Relaxed point defects in Nb5Sn3Al (P63/mcm)

Each is one defect in a periodic cell, named by the atoms that it adds and removes. Nearby atoms may have rearranged, and its site needn't be the most stable one. Unless it was free, the lattice is the bulk crystal's, which may come from another functional.

One interstitial O atom (Al2Nb10OSn6), relaxed in r2SCAN with the lattice free:
19
Lattice="0 0 -5.5695 -8.4956 -0.1701 0 -4.1006 7.2945 0" pbc="T T T"
Al -8.493 -0.169 -5.56
Nb -3.988 2.56 -5.54
Sn -3.295 -0.055 -4.18
Nb -6.169 -0.006 -4.18
Nb -9.595 1.841 -4.18
Sn -6.721 2.778 -4.18
Sn -10.939 4.442 -4.18
Nb -5.304 5.294 -4.18
Al -8.493 -0.169 -2.8
Nb -3.988 2.56 -2.82
Nb -8.373 4.815 -2.779
O -3.786 1.074 -1.395
Nb -7.295 1.824 -1.395
Sn -9.913 2.72 -1.395
Sn -5.852 4.246 -1.395
Nb -3.182 5.17 -1.395
Sn -9.57 7.018 -1.395
Nb -6.38 6.979 -1.395
Nb -8.373 4.815 -0.011
